Relaxed structures from a DFT study of these cases:
- a 2-atom Rh cluster on α-cristobalite SiO2(101) with 4.9 Cl per nm²
- a single Rh adatom on α-cristobalite SiO2(101) with 4.9 Cl per nm²
- a 3-atom Rh cluster on α-cristobalite SiO2(101) with 4.9 Cl per nm²
- a 4-atom Rh cluster on α-cristobalite SiO2(101) with 4.9 Cl per nm²
- a 5-atom Rh cluster on α-cristobalite SiO2(101) with 4.9 Cl per nm²
- a 6-atom Rh cluster on α-cristobalite SiO2(101) with 4.9 Cl per nm²

They can include metastable forms and reference structures, such as a clean host or a free molecule. Learned potentials proposed many of the starting structures, and made any amorphous part.

A slab (Cl8H8O56RhSi32, net moment 1 μB), relaxed in r2SCAN+rVV10 with the first 40 atoms held:
105
Lattice="12.8567 0 0 -2.0524 12.6918 0 0 0 27.2" pbc="T T F"
H 7.08 2.814 2
H 3.353 5.987 2
H -0.375 9.16 2
H 8.755 12.333 2
H 1.73 0.184 2.474
H 10.859 3.357 2.474
H 7.132 6.53 2.474
H 3.405 9.703 2.474
O 5.86 1.102 3.332
O 2.133 4.275 3.332
O 11.262 7.448 3.332
O 7.535 10.621 3.332
Si 6.589 2.542 3.355
Si 2.862 5.715 3.355
Si -0.866 8.888 3.355
Si 8.264 12.061 3.355
Si 2.254 0.294 3.843
O 9.267 0.518 3.774
Si 11.383 3.467 3.843
O 5.539 3.691 3.774
Si 7.656 6.64 3.843
O 1.812 6.864 3.774
Si 3.929 9.813 3.843
O 10.941 10.037 3.774
O 0 2.816 3.898
O 9.129 5.989 3.898
O 5.402 9.162 3.898
O 1.675 12.335 3.898
Si 5.232 0.017 4.345
O 2.383 1.84 4.29
Si 1.505 3.19 4.345
O 11.512 5.013 4.29
Si 10.634 6.363 4.345
O 7.785 8.186 4.29
Si 6.907 9.536 4.345
O 4.058 11.359 4.29
O 7.806 2.578 4.414
O 4.078 5.75 4.414
O 0.351 8.923 4.414
O 9.48 12.096 4.414
Si 5.375 4.892 4.843
Si 1.648 8.067 4.846
Si 9.1 1.716 4.851
O 10.407 2.67 4.87
O 6.68 5.847 4.868
O 2.957 9.016 4.864
Si 10.786 11.236 4.855
O -0.778 12.205 4.861
O 5.274 0.72 5.784
O 1.531 3.801 5.849
O 10.642 6.977 5.842
O 6.924 10.166 5.837
O 8.882 1.125 6.345
O 5.163 4.3 6.329
O 1.44 7.482 6.332
O 10.666 10.632 6.343
Si 4.697 0.452 7.254
Si 6.407 9.929 7.344
O 1.968 11.693 7.295
O 0.151 2.214 7.403
Si 0.972 3.602 7.351
O 9.381 5.338 7.445
Si 10.126 6.772 7.357
O 5.668 8.498 7.413
O 3.646 1.616 7.624
O 0 4.828 7.739
O 9.098 7.956 7.748
O 5.343 11.096 7.732
Si 9.503 1.289 7.832
Si 5.785 4.47 7.81
O 3.541 6.985 7.834
Si 2.084 7.698 7.801
Si -1.568 10.855 7.835
O 10.965 0.619 7.887
O 7.258 3.812 7.857
O -0.085 10.247 7.965
O -1.494 12.44 8.147
O 9.64 2.845 8.236
O 5.931 6.024 8.221
O 2.291 9.249 8.168
O 5.963 0.595 8.257
Si 12.464 1.023 8.345
Si 5.025 7.349 8.342
O 2.187 3.601 8.429
Si 8.746 4.181 8.368
O 11.369 6.855 8.383
O 7.641 10.022 8.378
Si 1.441 10.623 8.437
Si 5.122 12.346 8.715
Si 3.507 2.747 8.767
O 4.8 3.703 8.836
Si -0.183 6.016 8.825
Si 8.954 9.173 8.811
O 10.254 10.112 8.826
O 8.518 0.516 8.877
O 1.112 6.971 8.861
Cl 12.45 1.609 10.279
Cl 8.689 4.771 10.301
Cl 4.98 7.966 10.273
Rh 1.936 11.429 10.475
Cl 4.441 11.606 10.539
Cl 3.346 1.791 10.561
Cl -0.445 5.268 10.68
Cl 8.689 8.459 10.68
Cl -0.189 11.085 11.08

A slab (Cl8H8O56RhSi32, net moment 1 μB), relaxed in r2SCAN+rVV10 with the first 40 atoms held:
105
Lattice="12.8567 0 0 -2.0524 12.6918 0 0 0 27.2" pbc="T T F"
H 7.08 2.814 2
H 3.353 5.987 2
H -0.375 9.16 2
H 8.755 12.333 2
H 1.73 0.184 2.474
H 10.859 3.357 2.474
H 7.132 6.53 2.474
H 3.405 9.703 2.474
O 5.86 1.102 3.332
O 2.133 4.275 3.332
O 11.262 7.448 3.332
O 7.535 10.621 3.332
Si 6.589 2.542 3.355
Si 2.862 5.715 3.355
Si -0.866 8.888 3.355
Si 8.264 12.061 3.355
Si 2.254 0.294 3.843
O 9.267 0.518 3.774
Si 11.383 3.467 3.843
O 5.539 3.691 3.774
Si 7.656 6.64 3.843
O 1.812 6.864 3.774
Si 3.929 9.813 3.843
O 10.941 10.037 3.774
O 0 2.816 3.898
O 9.129 5.989 3.898
O 5.402 9.162 3.898
O 1.675 12.335 3.898
Si 5.232 0.017 4.345
O 2.383 1.84 4.29
Si 1.505 3.19 4.345
O 11.512 5.013 4.29
Si 10.634 6.363 4.345
O 7.785 8.186 4.29
Si 6.907 9.536 4.345
O 4.058 11.359 4.29
O 7.806 2.578 4.414
O 4.078 5.75 4.414
O 0.351 8.923 4.414
O 9.48 12.096 4.414
Si 9.103 1.721 4.841
Si 5.376 4.894 4.845
Si 1.648 8.055 4.838
Si 10.78 11.24 4.846
O 10.408 2.673 4.865
O 6.682 5.846 4.864
O 2.949 9.016 4.861
O -0.773 12.195 4.864
O 5.276 0.638 5.84
O 1.527 3.825 5.834
O 10.658 7.003 5.832
O 6.944 10.162 5.836
O 8.892 1.134 6.326
O 5.171 4.321 6.338
O 1.467 7.343 6.274
O 10.598 10.664 6.342
Si 4.727 0.5 7.349
Si 0.995 3.668 7.348
Si 10.121 6.834 7.343
Si 6.396 10 7.344
O 0.194 2.271 7.442
O 9.329 5.431 7.429
O 5.598 8.603 7.437
O 1.818 11.832 7.459
O 3.764 1.75 7.676
O 0.01 4.889 7.725
Si 2.075 7.677 7.734
O 9.127 8.051 7.712
O 5.421 11.24 7.679
Si 9.522 1.37 7.795
Si 5.801 4.563 7.809
O 2.182 9.28 7.802
Si -1.661 10.907 7.826
O 10.983 0.689 7.86
O 7.258 3.87 7.872
O 3.535 7.014 7.913
O -0.206 10.234 7.963
O 9.689 2.942 8.126
O 5.964 6.133 8.146
O -1.501 12.479 8.161
Si 8.757 4.238 8.344
Si 1.34 10.549 8.291
O 5.935 0.509 8.422
Si 12.469 1.081 8.354
O 2.227 3.718 8.392
O 11.346 6.889 8.391
Si 5.024 7.432 8.377
O 7.61 10.044 8.407
Si 3.543 2.885 8.807
Si -0.19 6.068 8.818
O 1.077 7.068 8.842
Si 8.928 9.212 8.823
Si 5.213 12.375 8.807
O 8.531 0.681 8.862
O 4.816 3.869 8.882
O 10.192 10.208 8.871
Cl 12.429 1.627 10.3
Cl 8.759 4.767 10.295
Rh 3.587 9.591 10.345
Cl 1.534 10.86 10.316
Cl 5.167 7.867 10.385
Cl 3.292 2.039 10.622
Cl -0.408 5.315 10.674
Cl 8.714 8.43 10.669
Cl 5.07 11.589 10.682

A slab (Cl8H8O56RhSi32, net moment 1 μB), relaxed in r2SCAN+rVV10 with the first 40 atoms held:
105
Lattice="12.8567 0 0 -2.0524 12.6918 0 0 0 27.2" pbc="T T F"
H 7.08 2.814 2
H 3.353 5.987 2
H -0.375 9.16 2
H 8.755 12.333 2
H 1.73 0.184 2.474
H 10.859 3.357 2.474
H 7.132 6.53 2.474
H 3.405 9.703 2.474
O 5.86 1.102 3.332
O 2.133 4.275 3.332
O 11.262 7.448 3.332
O 7.535 10.621 3.332
Si 6.589 2.542 3.355
Si 2.862 5.715 3.355
Si -0.866 8.888 3.355
Si 8.264 12.061 3.355
Si 2.254 0.294 3.843
O 9.267 0.518 3.774
Si 11.383 3.467 3.843
O 5.539 3.691 3.774
Si 7.656 6.64 3.843
O 1.812 6.864 3.774
Si 3.929 9.813 3.843
O 10.941 10.037 3.774
O 0 2.816 3.898
O 9.129 5.989 3.898
O 5.402 9.162 3.898
O 1.675 12.335 3.898
Si 5.232 0.017 4.345
O 2.383 1.84 4.29
Si 1.505 3.19 4.345
O 11.512 5.013 4.29
Si 10.634 6.363 4.345
O 7.785 8.186 4.29
Si 6.907 9.536 4.345
O 4.058 11.359 4.29
O 7.806 2.578 4.414
O 4.078 5.75 4.414
O 0.351 8.923 4.414
O 9.48 12.096 4.414
Si 9.104 1.72 4.823
Si 5.376 4.894 4.84
Si 1.653 8.064 4.847
Si 10.781 11.239 4.848
O 10.401 2.683 4.864
O 6.681 5.849 4.865
O 2.951 9.025 4.865
O -0.777 12.201 4.865
O 5.259 0.692 5.804
O 1.571 3.862 5.813
O 6.885 10.197 5.835
O 10.614 6.861 5.883
O 8.945 1.055 6.279
O 5.197 4.301 6.329
O 1.493 7.462 6.338
O 10.643 10.628 6.337
Si 4.899 0.428 7.351
O 11.338 0.689 7.441
Si 1.236 3.632 7.371
Si 6.517 10.016 7.41
O 2.137 11.674 7.441
O 0.644 2.147 7.508
Si 10.281 6.745 7.457
O 5.848 8.546 7.524
Si 9.823 1.209 7.62
O 7.462 3.851 7.595
Si 5.972 4.473 7.737
O 3.725 6.994 7.702
O 0.004 10.137 7.734
O 3.854 1.559 7.847
O 0.147 4.724 7.845
Si 2.241 7.63 7.767
O 9.255 7.927 7.819
Si -1.476 10.784 7.773
O 9.599 5.347 7.903
O 9.885 2.784 7.995
O 5.514 11.127 8.001
O 6.237 0.551 8.225
Si -0.144 0.968 8.245
O 6.114 6.027 8.157
O 2.392 9.184 8.168
O -1.291 12.336 8.179
O 2.562 3.789 8.28
Si 8.885 3.985 8.334
O 11.65 6.923 8.295
Si 5.179 7.334 8.327
O 7.885 10.086 8.276
Si 1.474 10.498 8.31
O 9.095 0.324 8.738
Si 3.749 2.835 8.829
Si -0.005 5.992 8.839
Si 9.093 9.182 8.822
O 5.129 3.673 8.854
O 1.357 6.851 8.871
O 10.46 10.038 8.866
Si 5.467 12.518 8.919
Cl 12.314 1.461 10.169
Cl 4.992 7.799 10.29
Cl 1.36 11.054 10.254
Cl 8.486 3.802 10.367
Rh 7.857 1.404 10.658
Cl 3.34 2.239 10.714
Cl -0.429 5.353 10.707
Cl 8.71 8.516 10.692
Cl 5.215 11.804 10.914

A slab (Cl8H8O56RhSi32, net moment 1 μB), relaxed in PBEsol with the first 40 atoms held:
105
Lattice="12.8567 0 0 -2.0524 12.6918 0 0 0 27.2" pbc="T T F"
H 7.08 2.814 2
H 3.353 5.987 2
H -0.375 9.16 2
H 8.755 12.333 2
H 1.73 0.184 2.474
H 10.859 3.357 2.474
H 7.132 6.53 2.474
H 3.405 9.703 2.474
O 5.86 1.102 3.332
O 2.133 4.275 3.332
O 11.262 7.448 3.332
O 7.535 10.621 3.332
Si 6.589 2.542 3.355
Si 2.862 5.715 3.355
Si -0.866 8.888 3.355
Si 8.264 12.061 3.355
Si 2.254 0.294 3.843
O 9.267 0.518 3.774
Si 11.383 3.467 3.843
O 5.539 3.691 3.774
Si 7.656 6.64 3.843
O 1.812 6.864 3.774
Si 3.929 9.813 3.843
O 10.941 10.037 3.774
O 0 2.816 3.898
O 9.129 5.989 3.898
O 5.402 9.162 3.898
O 1.675 12.335 3.898
Si 5.232 0.017 4.345
O 2.383 1.84 4.29
Si 1.505 3.19 4.345
O 11.512 5.013 4.29
Si 10.634 6.363 4.345
O 7.785 8.186 4.29
Si 6.907 9.536 4.345
O 4.058 11.359 4.29
O 7.806 2.578 4.414
O 4.078 5.75 4.414
O 0.351 8.923 4.414
O 9.48 12.096 4.414
Si 1.65 8.054 4.85
Si 9.106 1.719 4.855
O 10.415 2.675 4.882
Si 5.379 4.895 4.859
O 6.689 5.848 4.881
O 2.954 9.017 4.877
Si 10.784 11.239 4.86
O -0.767 12.198 4.88
O 1.522 3.814 5.848
O 10.654 6.992 5.846
O 6.951 10.158 5.844
O 5.27 0.63 5.852
O 1.461 7.339 6.292
O 8.89 1.141 6.352
O 5.171 4.344 6.369
O 10.613 10.666 6.367
Si 4.724 0.5 7.371
Si 0.99 3.663 7.37
Si 10.119 6.828 7.366
O 5.592 8.597 7.448
Si 6.395 9.996 7.356
O 0.181 2.267 7.48
O 9.329 5.421 7.471
O 1.806 11.836 7.503
O 3.76 1.758 7.694
O 0.001 4.892 7.742
O 9.116 8.049 7.728
O 5.411 11.243 7.672
Si 9.512 1.365 7.836
Si 2.07 7.675 7.759
O 2.198 9.283 7.824
O 10.976 0.674 7.909
O 7.249 3.873 7.928
Si 5.792 4.582 7.854
O 3.53 6.996 7.943
Si -1.655 10.907 7.866
O -0.2 10.225 8.034
O 9.684 2.936 8.194
O 5.963 6.148 8.23
O -1.493 12.481 8.217
Si 12.462 1.08 8.412
O 2.219 3.727 8.425
Si 8.75 4.24 8.408
O 11.344 6.901 8.424
Si 5.008 7.454 8.428
O 7.604 10.054 8.434
Si 1.355 10.548 8.352
O 5.935 0.521 8.451
Si 3.536 2.883 8.842
Si 5.201 12.354 8.831
O 8.527 0.662 8.911
O 4.807 3.879 8.931
Si -0.194 6.065 8.85
O 1.076 7.072 8.883
Si 8.92 9.207 8.851
O 10.191 10.203 8.914
Rh 3.59 9.633 10.332
Cl 12.431 1.626 10.361
Cl 8.765 4.771 10.361
Cl 5.135 7.943 10.433
Cl 1.572 10.838 10.386
Cl 3.28 2.043 10.663
Cl -0.415 5.315 10.711
Cl 8.693 8.428 10.701
Cl 5.033 11.533 10.7

A slab (Cl8H8O56RhSi32, net moment 1 μB), relaxed in rev-vdW-DF2 with the first 40 atoms held:
105
Lattice="12.8567 0 0 -2.0524 12.6918 0 0 0 27.2" pbc="T T F"
H 7.08 2.814 2
H 3.353 5.987 2
H -0.375 9.16 2
H 8.755 12.333 2
H 1.73 0.184 2.474
H 10.859 3.357 2.474
H 7.132 6.53 2.474
H 3.405 9.703 2.474
O 5.86 1.102 3.332
O 2.133 4.275 3.332
O 11.262 7.448 3.332
O 7.535 10.621 3.332
Si 6.589 2.542 3.355
Si 2.862 5.715 3.355
Si -0.866 8.888 3.355
Si 8.264 12.061 3.355
Si 2.254 0.294 3.843
O 9.267 0.518 3.774
Si 11.383 3.467 3.843
O 5.539 3.691 3.774
Si 7.656 6.64 3.843
O 1.812 6.864 3.774
Si 3.929 9.813 3.843
O 10.941 10.037 3.774
O 0 2.816 3.898
O 9.129 5.989 3.898
O 5.402 9.162 3.898
O 1.675 12.335 3.898
Si 5.232 0.017 4.345
O 2.383 1.84 4.29
Si 1.505 3.19 4.345
O 11.512 5.013 4.29
Si 10.634 6.363 4.345
O 7.785 8.186 4.29
Si 6.907 9.536 4.345
O 4.058 11.359 4.29
O 7.806 2.578 4.414
O 4.078 5.75 4.414
O 0.351 8.923 4.414
O 9.48 12.096 4.414
Si 9.104 1.717 4.859
O 10.416 2.674 4.891
Si 5.377 4.891 4.864
O 6.69 5.847 4.89
Si 1.649 8.051 4.856
O 2.956 9.016 4.885
Si 10.781 11.236 4.864
O -0.766 12.196 4.889
O 1.527 3.827 5.847
O 10.658 7.005 5.845
O 6.947 10.166 5.848
O 5.276 0.643 5.851
O 1.456 7.326 6.296
O 8.885 1.12 6.351
O 5.164 4.312 6.364
O 10.592 10.649 6.366
Si 4.718 0.499 7.367
Si 0.987 3.664 7.369
Si 10.113 6.831 7.364
Si 6.389 9.996 7.362
O 0.193 2.252 7.465
O 9.331 5.413 7.454
O 5.597 8.585 7.456
O 1.814 11.817 7.479
O 3.734 1.746 7.696
O -0.021 4.883 7.745
O 9.096 8.044 7.731
O 5.388 11.231 7.693
Si 9.532 1.344 7.827
Si 5.809 4.542 7.843
Si 2.084 7.653 7.762
O 2.227 9.265 7.828
O 10.994 0.638 7.882
O 7.267 3.823 7.895
O 3.545 6.961 7.933
Si -1.649 10.881 7.858
O -0.194 10.179 7.985
O 9.723 2.921 8.169
O 6 6.116 8.198
O -1.462 12.458 8.202
Si 1.355 10.525 8.326
Si 12.48 1.055 8.392
O 2.215 3.735 8.433
Si 8.767 4.215 8.383
O 11.336 6.907 8.431
Si 5.031 7.411 8.414
O 7.598 10.061 8.446
O 5.924 0.524 8.46
Si 3.529 2.877 8.848
Si 5.199 12.364 8.843
O 8.538 0.66 8.91
O 4.821 3.854 8.932
Si -0.202 6.061 8.857
O 1.083 7.056 8.887
Si 8.914 9.204 8.863
O 10.197 10.192 8.919
Cl 8.752 4.74 10.347
Cl 12.422 1.597 10.351
Cl 5.15 7.86 10.438
Rh 3.565 9.576 10.415
Cl 1.522 10.844 10.37
Cl 3.271 2.025 10.672
Cl -0.425 5.304 10.723
Cl 8.69 8.418 10.718
Cl 5.04 11.557 10.725

A slab (Cl8H8O56Rh2Si32, net moment 4 μB), relaxed in r2SCAN+rVV10 with the first 40 atoms held:
106
Lattice="12.8567 0 0 -2.0524 12.6918 0 0 0 27.2" pbc="T T F"
H 7.08 2.814 2
H 3.353 5.987 2
H -0.375 9.16 2
H 8.755 12.333 2
H 1.73 0.184 2.474
H 10.859 3.357 2.474
H 7.132 6.53 2.474
H 3.405 9.703 2.474
O 5.86 1.102 3.332
O 2.133 4.275 3.332
O 11.262 7.448 3.332
O 7.535 10.621 3.332
Si 6.589 2.542 3.355
Si 2.862 5.715 3.355
Si -0.866 8.888 3.355
Si 8.264 12.061 3.355
Si 2.254 0.294 3.843
O 9.267 0.518 3.774
Si 11.383 3.467 3.843
O 5.539 3.691 3.774
Si 7.656 6.64 3.843
O 1.812 6.864 3.774
Si 3.929 9.813 3.843
O 10.941 10.037 3.774
O 0 2.816 3.898
O 9.129 5.989 3.898
O 5.402 9.162 3.898
O 1.675 12.335 3.898
Si 5.232 0.017 4.345
O 2.383 1.84 4.29
Si 1.505 3.19 4.345
O 11.512 5.013 4.29
Si 10.634 6.363 4.345
O 7.785 8.186 4.29
Si 6.907 9.536 4.345
O 4.058 11.359 4.29
O 7.806 2.578 4.414
O 4.078 5.75 4.414
O 0.351 8.923 4.414
O 9.48 12.096 4.414
Si 9.103 1.719 4.844
Si 5.379 4.889 4.845
Si 1.65 8.065 4.844
Si 10.778 11.238 4.844
O 10.407 2.675 4.868
O 6.678 5.851 4.864
O 2.954 9.02 4.867
O -0.774 12.193 4.867
O 5.253 0.648 5.836
O 1.53 3.818 5.837
O 10.667 6.993 5.836
O 6.945 10.177 5.831
O 8.9 1.11 6.323
O 5.209 4.248 6.311
O 1.444 7.467 6.327
O 10.575 10.63 6.324
Si 1.014 3.56 7.345
Si 10.161 6.74 7.346
Si 6.425 9.94 7.339
Si 4.752 0.397 7.35
O 0.276 2.123 7.371
O 9.415 5.308 7.385
O 5.65 8.524 7.367
O 1.981 11.643 7.393
O 11.029 0.593 7.806
Si 9.565 1.273 7.787
O 3.697 1.539 7.788
Si 5.846 4.453 7.787
O -0.026 4.718 7.774
O 3.564 6.964 7.821
Si 2.09 7.628 7.799
O 9.113 7.893 7.768
O -0.149 10.134 7.806
Si -1.623 10.794 7.791
O 5.403 11.11 7.762
O 7.319 3.79 7.861
O 5.999 6.044 8.047
O 9.74 2.834 8.169
O 2.248 9.181 8.213
O -1.471 12.35 8.192
Si 12.515 0.973 8.316
Si 8.82 4.144 8.323
Si 5.064 7.332 8.269
Si 1.335 10.503 8.329
O 6 0.479 8.372
O 2.247 3.613 8.384
O 11.396 6.796 8.382
O 7.665 9.966 8.374
Si 3.55 2.773 8.827
O 4.851 3.714 8.806
Si -0.174 5.931 8.837
O 1.137 6.865 8.843
Si 8.957 9.11 8.822
O 10.274 10.036 8.841
Si 5.232 12.312 8.834
O 8.602 0.547 8.852
Cl 12.463 1.591 10.239
Cl 5.101 7.878 10.237
Cl 8.9 4.725 10.288
Cl 1.262 11.125 10.251
Cl 3.33 2.109 10.723
Cl -0.42 5.241 10.712
Cl 8.684 8.393 10.696
Cl 4.957 11.592 10.694
Rh 6.702 5.812 10.897
Rh 5.48 4.292 12.045

A slab (Cl8H8O56Rh2Si32, net moment 4 μB), relaxed in r2SCAN+rVV10 with the first 40 atoms held:
106
Lattice="12.8567 0 0 -2.0524 12.6918 0 0 0 27.2" pbc="T T F"
H 7.08 2.814 2
H 3.353 5.987 2
H -0.375 9.16 2
H 8.755 12.333 2
H 1.73 0.184 2.474
H 10.859 3.357 2.474
H 7.132 6.53 2.474
H 3.405 9.703 2.474
O 5.86 1.102 3.332
O 2.133 4.275 3.332
O 11.262 7.448 3.332
O 7.535 10.621 3.332
Si 6.589 2.542 3.355
Si 2.862 5.715 3.355
Si -0.866 8.888 3.355
Si 8.264 12.061 3.355
Si 2.254 0.294 3.843
O 9.267 0.518 3.774
Si 11.383 3.467 3.843
O 5.539 3.691 3.774
Si 7.656 6.64 3.843
O 1.812 6.864 3.774
Si 3.929 9.813 3.843
O 10.941 10.037 3.774
O 0 2.816 3.898
O 9.129 5.989 3.898
O 5.402 9.162 3.898
O 1.675 12.335 3.898
Si 5.232 0.017 4.345
O 2.383 1.84 4.29
Si 1.505 3.19 4.345
O 11.512 5.013 4.29
Si 10.634 6.363 4.345
O 7.785 8.186 4.29
Si 6.907 9.536 4.345
O 4.058 11.359 4.29
O 7.806 2.578 4.414
O 4.078 5.75 4.414
O 0.351 8.923 4.414
O 9.48 12.096 4.414
Si 9.104 1.719 4.846
Si 5.377 4.893 4.838
Si 1.649 8.065 4.842
Si 10.778 11.238 4.842
O 10.408 2.674 4.865
O 6.679 5.848 4.864
O 2.952 9.021 4.865
O -0.775 12.193 4.865
O 5.265 0.639 5.842
O 1.547 3.817 5.837
O 10.649 6.979 5.842
O 6.945 10.167 5.83
O 8.902 1.131 6.332
O 5.181 4.28 6.314
O 1.448 7.461 6.323
O 10.582 10.625 6.319
O 0.308 2.098 7.348
Si 1.03 3.539 7.34
Si 6.435 9.9 7.337
Si 4.777 0.371 7.355
O 9.439 5.252 7.388
Si 10.156 6.701 7.354
O 5.694 8.469 7.366
O 1.976 11.635 7.388
O 11.052 0.609 7.781
Si 9.569 1.249 7.802
O 3.759 1.538 7.816
O 7.295 3.782 7.811
Si 5.835 4.469 7.778
O -0.013 4.689 7.776
O 3.586 6.949 7.793
Si 2.112 7.609 7.789
O 9.111 7.845 7.809
O -0.14 10.118 7.802
Si -1.616 10.777 7.785
O 5.379 11.041 7.757
O 9.703 2.802 8.241
O 6.017 6.025 8.152
O 2.257 9.164 8.206
O -1.462 12.332 8.192
Si 12.535 0.962 8.3
Si 8.783 4.116 8.332
Si 5.073 7.32 8.305
Si 1.343 10.484 8.321
O 6.024 0.411 8.389
O 2.253 3.579 8.392
O 11.411 6.771 8.368
O 7.684 9.952 8.358
O 8.665 0.408 8.824
Si 3.577 2.776 8.836
O 4.825 3.784 8.825
Si -0.16 5.911 8.827
O 1.159 6.836 8.83
Si 8.962 9.09 8.834
O 10.287 10.008 8.826
Si 5.263 12.234 8.849
Cl 12.489 1.595 10.22
Cl 8.742 4.938 10.221
Cl 5.016 7.892 10.239
Cl 1.282 11.116 10.243
Cl -0.426 5.229 10.705
Cl 8.686 8.46 10.727
Cl 4.988 11.432 10.682
Rh 5.964 1.717 10.781
Cl 3.324 2.118 10.751
Rh 7.85 2.859 11.301

A slab (Cl8H8O56Rh2Si32, net moment 4 μB), relaxed in r2SCAN+rVV10 with the first 40 atoms held:
106
Lattice="12.8567 0 0 -2.0524 12.6918 0 0 0 27.2" pbc="T T F"
H 7.08 2.814 2
H 3.353 5.987 2
H -0.375 9.16 2
H 8.755 12.333 2
H 1.73 0.184 2.474
H 10.859 3.357 2.474
H 7.132 6.53 2.474
H 3.405 9.703 2.474
O 5.86 1.102 3.332
O 2.133 4.275 3.332
O 11.262 7.448 3.332
O 7.535 10.621 3.332
Si 6.589 2.542 3.355
Si 2.862 5.715 3.355
Si -0.866 8.888 3.355
Si 8.264 12.061 3.355
Si 2.254 0.294 3.843
O 9.267 0.518 3.774
Si 11.383 3.467 3.843
O 5.539 3.691 3.774
Si 7.656 6.64 3.843
O 1.812 6.864 3.774
Si 3.929 9.813 3.843
O 10.941 10.037 3.774
O 0 2.816 3.898
O 9.129 5.989 3.898
O 5.402 9.162 3.898
O 1.675 12.335 3.898
Si 5.232 0.017 4.345
O 2.383 1.84 4.29
Si 1.505 3.19 4.345
O 11.512 5.013 4.29
Si 10.634 6.363 4.345
O 7.785 8.186 4.29
Si 6.907 9.536 4.345
O 4.058 11.359 4.29
O 7.806 2.578 4.414
O 4.078 5.75 4.414
O 0.351 8.923 4.414
O 9.48 12.096 4.414
Si 9.106 1.716 4.844
Si 5.376 4.893 4.843
Si 1.649 8.065 4.843
Si 10.778 11.237 4.842
O 10.406 2.676 4.862
O 6.68 5.848 4.865
O 2.953 9.02 4.866
O -0.775 12.193 4.866
O 5.255 0.646 5.836
O 1.539 3.816 5.837
O 10.675 7.004 5.83
O 6.927 10.163 5.836
O 8.941 1.072 6.31
O 5.171 4.298 6.326
O 1.444 7.463 6.324
O 10.573 10.632 6.322
Si 4.728 0.404 7.342
Si 1.02 3.584 7.345
Si 10.144 6.789 7.337
O 0.254 2.163 7.396
O 9.349 5.386 7.373
O 5.681 8.504 7.416
Si 6.419 9.939 7.351
O 1.927 11.666 7.374
O -0.014 4.757 7.746
O 9.138 7.98 7.74
Si 9.567 1.303 7.788
O 3.696 1.575 7.756
O 7.28 3.805 7.838
Si 5.811 4.474 7.8
O 3.566 6.973 7.818
Si 2.096 7.64 7.792
O -0.163 10.124 7.816
Si -1.624 10.81 7.787
O 5.381 11.104 7.765
O 11.033 0.629 7.889
O 9.725 2.899 8.008
O -1.446 12.375 8.148
O 5.969 6.03 8.197
O 2.251 9.199 8.18
Si 12.539 0.987 8.331
Si 8.785 4.176 8.267
Si 5.05 7.346 8.339
Si 1.324 10.509 8.318
O 5.954 0.456 8.388
O 2.249 3.635 8.389
O 11.377 6.808 8.381
O 7.664 10.02 8.376
O 8.554 0.592 8.81
Si 3.544 2.775 8.833
O 4.845 3.723 8.842
Si -0.181 5.957 8.817
O 1.126 6.897 8.844
Si 8.954 9.164 8.83
Si 5.216 12.32 8.82
O 10.263 10.103 8.858
Cl 8.843 4.701 10.24
Cl 1.278 11.115 10.245
Cl -0.204 1.54 10.301
Cl 4.978 7.936 10.27
Cl 3.316 2.07 10.704
Cl -0.439 5.213 10.684
Cl 8.683 8.415 10.678
Cl 5.008 11.625 10.705
Rh 10.516 2.689 10.883
Rh 9.233 1.15 11.948

A slab (Cl8H8O56Rh2Si32, net moment 2 μB), relaxed in r2SCAN+rVV10 with the first 40 atoms held:
106
Lattice="12.8567 0 0 -2.0524 12.6918 0 0 0 27.2" pbc="T T F"
H 7.08 2.814 2
H 3.353 5.987 2
H -0.375 9.16 2
H 8.755 12.333 2
H 1.73 0.184 2.474
H 10.859 3.357 2.474
H 7.132 6.53 2.474
H 3.405 9.703 2.474
O 5.86 1.102 3.332
O 2.133 4.275 3.332
O 11.262 7.448 3.332
O 7.535 10.621 3.332
Si 6.589 2.542 3.355
Si 2.862 5.715 3.355
Si -0.866 8.888 3.355
Si 8.264 12.061 3.355
Si 2.254 0.294 3.843
O 9.267 0.518 3.774
Si 11.383 3.467 3.843
O 5.539 3.691 3.774
Si 7.656 6.64 3.843
O 1.812 6.864 3.774
Si 3.929 9.813 3.843
O 10.941 10.037 3.774
O 0 2.816 3.898
O 9.129 5.989 3.898
O 5.402 9.162 3.898
O 1.675 12.335 3.898
Si 5.232 0.017 4.345
O 2.383 1.84 4.29
Si 1.505 3.19 4.345
O 11.512 5.013 4.29
Si 10.634 6.363 4.345
O 7.785 8.186 4.29
Si 6.907 9.536 4.345
O 4.058 11.359 4.29
O 7.806 2.578 4.414
O 4.078 5.75 4.414
O 0.351 8.923 4.414
O 9.48 12.096 4.414
Si 9.104 1.717 4.846
Si 5.376 4.894 4.837
Si 1.651 8.064 4.847
Si 10.78 11.239 4.843
O 10.405 2.679 4.867
O 6.681 5.849 4.865
O 2.952 9.024 4.867
O -0.775 12.196 4.867
O 5.177 0.689 5.8
O 1.59 3.825 5.837
O 6.93 10.196 5.83
O 10.648 6.931 5.857
O 8.938 1.098 6.327
O 5.178 4.297 6.317
O 1.48 7.464 6.337
O 10.607 10.626 6.326
Si 4.876 0.4 7.354
O 0.444 2.081 7.354
Si 1.148 3.53 7.362
Si 10.255 6.697 7.404
O 5.85 8.436 7.376
Si 6.529 9.896 7.368
O 2.18 11.621 7.503
O 9.566 5.257 7.617
O 11.166 0.614 7.689
O 7.384 3.805 7.654
Si 5.906 4.454 7.749
O 3.685 6.97 7.733
O -0.025 10.156 7.698
Si 9.67 1.211 7.766
O 0.085 4.654 7.826
Si 2.195 7.594 7.784
O 9.211 7.842 7.839
Si -1.519 10.77 7.762
O 3.816 1.489 7.894
O 5.458 10.953 7.947
O 6.313 0.539 8.062
O 9.756 2.756 8.226
O 6.084 5.999 8.182
O 2.321 9.138 8.236
O -1.375 12.318 8.194
Si 12.629 0.951 8.277
O 11.579 6.826 8.32
Si 5.162 7.312 8.295
O 7.837 9.984 8.312
Si 1.427 10.472 8.336
O 2.384 3.565 8.403
Si 8.812 4.046 8.358
O 8.843 0.339 8.835
O 4.963 3.731 8.824
Si -0.054 5.909 8.836
O 1.303 6.778 8.849
Si 9.081 9.103 8.838
O 10.436 9.977 8.837
Si 5.349 12.324 8.807
Si 3.699 2.751 8.893
Cl 12.517 1.578 10.198
Cl 5.052 7.938 10.217
Cl 1.204 11.023 10.276
Cl 8.532 4.48 10.355
Cl -0.429 5.277 10.715
Cl 8.754 8.472 10.726
Cl 4.79 11.858 10.737
Rh 5.29 0.9 10.907
Cl 3.437 2.285 10.886
Rh 7.048 2.515 10.885
